Relaxed structures from a DFT study of one Mn atom on free-standing monolayer 1H-MoTe2 with one Te vacancy in the upper face

They can include metastable forms and reference structures, such as a clean host or a free molecule. Learned potentials proposed many of the starting structures, and made any amorphous part.

A slab (MnMo21Te41, net moment 1 μB), relaxed in r2SCAN+rVV10:
63
Lattice="15.928 3.0653 0 -10.6187 12.2614 0 0 0 18" pbc="T T F"
Te 7.078 6.163 7.143
Te -1.721 3.025 7.197
Te 1.719 3.022 7.198
Te 5.291 3.084 7.178
Te 8.867 3.096 7.157
Te 12.478 3.094 7.197
Te -3.533 6.148 7.162
Te -0.001 6.139 7.195
Te 3.527 6.147 7.157
Te 10.637 6.155 7.178
Te -5.333 9.239 7.194
Te -1.772 9.228 7.16
Te 1.777 9.242 7.162
Te 5.305 9.25 7.176
Te 8.839 9.245 7.156
Te -7.17 12.287 7.197
Te -3.559 12.294 7.163
Te 0.019 12.306 7.194
Te 3.576 12.374 7.196
Te 7.037 12.374 7.197
Mn -0.002 0.037 7.362
Mo 7.087 4.124 8.945
Mo 5.308 7.175 8.945
Mo 8.838 7.191 8.945
Mo 5.283 1.029 8.969
Mo -3.507 4.111 8.969
Mo 0 4.084 9
Mo 3.507 4.109 8.966
Mo 10.642 4.097 8.966
Mo -5.31 7.167 8.958
Mo -1.783 7.189 8.962
Mo 1.782 7.195 8.958
Mo 0 10.237 8.962
Mo -7.113 10.268 8.999
Mo -3.533 10.257 8.962
Mo 3.528 10.283 8.968
Mo 7.085 10.281 8.965
Mo -1.786 13.323 8.958
Mo 1.799 13.336 8.999
Mo 1.762 1.049 9.076
Mo 14.164 4.118 9.076
Mo 5.306 13.327 9.073
Te 5.307 3.096 10.735
Te 7.078 6.163 10.743
Te 10.618 6.162 10.735
Te 5.307 9.23 10.735
Te -1.776 3.119 10.83
Te 1.777 3.118 10.828
Te 8.845 3.102 10.751
Te 12.366 3.095 10.828
Te -3.541 6.159 10.76
Te 0.001 6.172 10.751
Te 3.544 6.164 10.751
Te -5.305 9.221 10.75
Te -1.772 9.228 10.763
Te 1.771 9.231 10.76
Te 8.844 9.223 10.751
Te -7.061 12.287 10.83
Te -3.544 12.295 10.759
Te -0.01 12.291 10.75
Te 3.524 12.28 10.827
Te 7.089 12.277 10.825
Te -0.002 0.034 10.857

A slab (MnMo21Te41, net moment 3 μB), relaxed in r2SCAN+rVV10:
63
Lattice="15.928 3.0653 0 -10.6187 12.2614 0 0 0 18" pbc="T T F"
Te -1.787 3.275 7.026
Te 7.247 12.139 7.028
Te 1.753 3.076 7.22
Te -3.549 6.189 7.227
Te 8.878 9.141 7.235
Te -0.085 12.224 7.213
Te -7.09 12.25 7.216
Te 5.273 3.048 7.304
Te 12.352 3.043 7.307
Te 8.832 3.056 7.289
Te 3.532 6.128 7.271
Te 7.071 6.093 7.271
Te 10.624 6.124 7.253
Te 0.017 6.171 7.268
Te -5.277 9.215 7.264
Te -1.757 9.212 7.268
Te 1.77 9.214 7.272
Te 5.316 9.17 7.267
Te 3.507 12.244 7.31
Te -3.555 12.277 7.282
Te 5.29 15.317 7.35
Mo 14.048 4.517 8.917
Mo 5.63 12.977 8.921
Mo 1.787 1.035 8.99
Mo -3.519 4.141 9.015
Mo -0.048 4.076 9.016
Mo -5.316 7.151 9.037
Mo -1.784 7.168 9.049
Mo -7.123 10.193 9.015
Mo 7.132 10.205 9.018
Mo 3.474 4.089 9.067
Mo 7.062 4.064 9.083
Mo 10.602 4.105 9.063
Mo 5.316 7.129 9.065
Mo 8.856 7.127 9.052
Mo 1.783 7.183 9.069
Mo -3.515 10.236 9.068
Mo -0.001 10.238 9.084
Mo 3.551 10.193 9.063
Mo -5.36 13.236 9.072
Mo 1.551 13.16 9.095
Mo -1.773 13.269 9.091
Mn 3.722 14.41 9.282
Te 1.681 3.007 10.834
Te 12.457 3.126 10.846
Te 0 6.13 10.822
Te -3.554 6.156 10.84
Te 10.65 6.157 10.835
Te -5.32 9.208 10.818
Te 5.351 9.188 10.833
Te 8.863 9.172 10.838
Te -7.192 12.219 10.842
Te 3.628 12.288 10.846
Te 5.253 3.041 10.852
Te 8.852 3.068 10.875
Te -1.773 3.172 10.909
Te 3.529 6.123 10.868
Te 7.082 6.114 10.865
Te -1.771 9.187 10.867
Te 1.785 9.213 10.876
Te 7.166 12.203 10.913
Te -3.579 12.264 10.875
Te -0.084 12.219 10.974

A slab (MnMo21Te41, net moment 1 μB), relaxed in r2SCAN+rVV10:
63
Lattice="15.928 3.0653 0 -10.6187 12.2614 0 0 0 18" pbc="T T F"
Te -0.001 0.001 7.142
Te -1.776 3.086 7.171
Te 1.777 3.084 7.173
Te 8.844 3.071 7.249
Te 12.366 3.064 7.172
Te -3.541 6.128 7.24
Te 3.543 6.132 7.249
Te -1.772 9.197 7.237
Te 1.771 9.199 7.24
Te 8.844 9.191 7.249
Te 3.523 12.248 7.17
Te 7.09 12.245 7.173
Te -7.061 12.256 7.171
Te -3.545 12.263 7.24
Te 5.307 3.065 7.266
Te 0.001 6.141 7.251
Te 7.077 6.131 7.257
Te 10.618 6.131 7.266
Te -5.304 9.189 7.251
Te 5.307 9.198 7.266
Te -0.011 12.26 7.25
Mo 1.762 1.016 8.925
Mo 14.165 4.085 8.925
Mo 5.306 13.293 8.925
Mo -3.507 4.08 9.031
Mo 0 4.05 9
Mo 3.506 4.078 9.034
Mo 10.641 4.065 9.034
Mo -5.31 7.135 9.042
Mo -1.784 7.158 9.038
Mo 1.783 7.163 9.042
Mo -7.114 10.235 9
Mo -3.531 10.226 9.038
Mo 0 10.206 9.038
Mo 3.528 10.253 9.031
Mo 7.085 10.251 9.034
Mo -5.335 13.257 9.032
Mo -1.788 13.292 9.042
Mo 1.8 13.305 9
Mo 7.087 4.093 9.055
Mo 5.307 7.142 9.055
Mo 8.837 7.159 9.055
Mn -0.002 0.001 10.636
Te -1.721 2.993 10.803
Te 1.719 2.99 10.803
Te 5.29 3.052 10.822
Te 8.867 3.065 10.844
Te 12.477 3.062 10.802
Te -3.534 6.116 10.838
Te -0.001 6.107 10.805
Te 3.527 6.115 10.844
Te 10.637 6.123 10.822
Te -5.333 9.208 10.805
Te -1.772 9.197 10.84
Te 1.777 9.212 10.838
Te 5.304 9.218 10.822
Te 8.838 9.213 10.844
Te -7.17 12.254 10.803
Te -3.558 12.263 10.839
Te 0.019 12.276 10.805
Te 3.576 12.343 10.803
Te 7.036 12.342 10.803
Te 7.077 6.131 10.858
